Relaxed crystal structures

KSb4F13 (I4/m), relaxed in r2SCAN+rVV10:
{"group": "I4/m", "cell": {"a": 9.914, "c": 5.556}, "sites": [["K", "2a", 0, 0, 0], ["Sb", "8h", 0.2256, 0.4944, 0], ["F", "2b", 0, 0, 0.5], ["F", "8h", 0.0683, 0.6178, 0], ["F", "16i", 0.1123, 0.2041, 0.2516]]}

SbF3 (Pm-3m), relaxed in r2SCAN+rVV10:
{"group": "Pm-3m", "cell": {"a": 4.386}, "sites": [["Sb", "1a", 0, 0, 0], ["F", "3d", 0.5, 0, 0]]}

K2SbF5 (Cmcm), relaxed in r2SCAN+rVV10:
{"group": "Cmcm", "cell": {"a": 6.17, "b": 12.931, "c": 6.507}, "sites": [["Sb", "4c", 0, 0.0871, 0.25], ["K", "4c", 0, 0.445, 0.25], ["K", "4c", 0, 0.7579, 0.25], ["F", "4c", 0, 0.2383, 0.25], ["F", "16h", 0.2405, 0.1183, 0.0335]]}

LiSbF4 (I41/a), relaxed in r2SCAN+rVV10:
{"group": "I4_1/a", "origin": 2, "cell": {"a": 5.178, "c": 10.958}, "sites": [["Li", "4a", 0, 0.25, 0.125], ["Sb", "4b", 0, 0.25, 0.625], ["F", "16f", 0.163, 0.9749, 0.2059]]}

AlSbF6 (R-3), relaxed in r2SCAN+rVV10:
{"group": "R-3", "cell": {"a": 5.047, "c": 14.014}, "sites": [["Al", "3a", 0, 0, 0], ["Sb", "3b", 0, 0, 0.5], ["F", "18f", 0.2922, 0.2912, 0.0749]]}

SbF3 (C2/m), relaxed in r2SCAN+rVV10:
{"group": "C2/m", "cell": {"a": 5.701, "b": 6.733, "c": 12.575, "beta": 107.96}, "sites": [["Sb", "2a", 0, 0, 0], ["Sb", "4i", 0.9615, 0, 0.3297], ["F", "4e", 0.25, 0.25, 0], ["F", "4i", 0.1013, 0, 0.1815], ["F", "8j", 0.2139, 0.2014, 0.3738], ["F", "2c", 0, 0, 0.5]]}

CsSb3F10 (C2/m), relaxed in r2SCAN+rVV10:
{"group": "C2/m", "cell": {"a": 6.108, "b": 6.346, "c": 13.861, "beta": 98.34}, "sites": [["Sb", "2a", 0, 0, 0], ["Sb", "4i", 0.4013, 0, 0.2683], ["Cs", "2c", 0, 0, 0.5], ["F", "4e", 0.25, 0.25, 0], ["F", "4i", 0.0749, 0, 0.1577], ["F", "8j", 0.2177, 0.2234, 0.3129], ["F", "4i", 0.5168, 0, 0.4077]]}

FrSb3F10 (C2/m), relaxed in r2SCAN+rVV10:
{"group": "C2/m", "cell": {"a": 6.102, "b": 6.362, "c": 13.951, "beta": 97.7}, "sites": [["Sb", "2a", 0, 0, 0], ["Sb", "4i", 0.3935, 0, 0.2666], ["Fr", "2c", 0, 0, 0.5], ["F", "4e", 0.25, 0.25, 0], ["F", "4i", 0.0713, 0, 0.1564], ["F", "8j", 0.2084, 0.2236, 0.3102], ["F", "4i", 0.5029, 0, 0.4054]]}

FrSb3F10 (C2/m), relaxed in r2SCAN:
{"group": "C2/m", "cell": {"a": 6.096, "b": 6.474, "c": 14.388, "beta": 98.84}, "sites": [["Sb", "2a", 0, 0, 0], ["Sb", "4i", 0.3809, 0, 0.2694], ["Fr", "2c", 0, 0, 0.5], ["F", "4e", 0.25, 0.25, 0], ["F", "4i", 0.0739, 0, 0.1526], ["F", "8j", 0.1905, 0.2153, 0.3102], ["F", "4i", 0.4969, 0, 0.4051]]}

FrSb3F10 (Cm), relaxed in r2SCAN+rVV10:
{"group": "Cm", "cell": {"a": 5.47, "b": 6.945, "c": 14.373, "beta": 102.28}, "sites": [["Sb", "2a", 0, 0, 0], ["Sb", "2a", 0.4287, 0, 0.2554], ["Sb", "2a", 0.8144, 0, 0.7316], ["Fr", "2a", 0.1282, 0, 0.4936], ["F", "4b", 0.2678, 0.1904, 0.0317], ["F", "2a", 0.0362, 0, 0.1437], ["F", "2a", 1.1293, 0, 0.8626], ["F", "4b", 0.2209, 0.1982, 0.2976], ["F", "4b", 1.0389, 0.1923, 0.695], ["F", "2a", 0.5876, 0, 0.3917], ["F", "2a", 0.6732, 0, 0.5921]]}
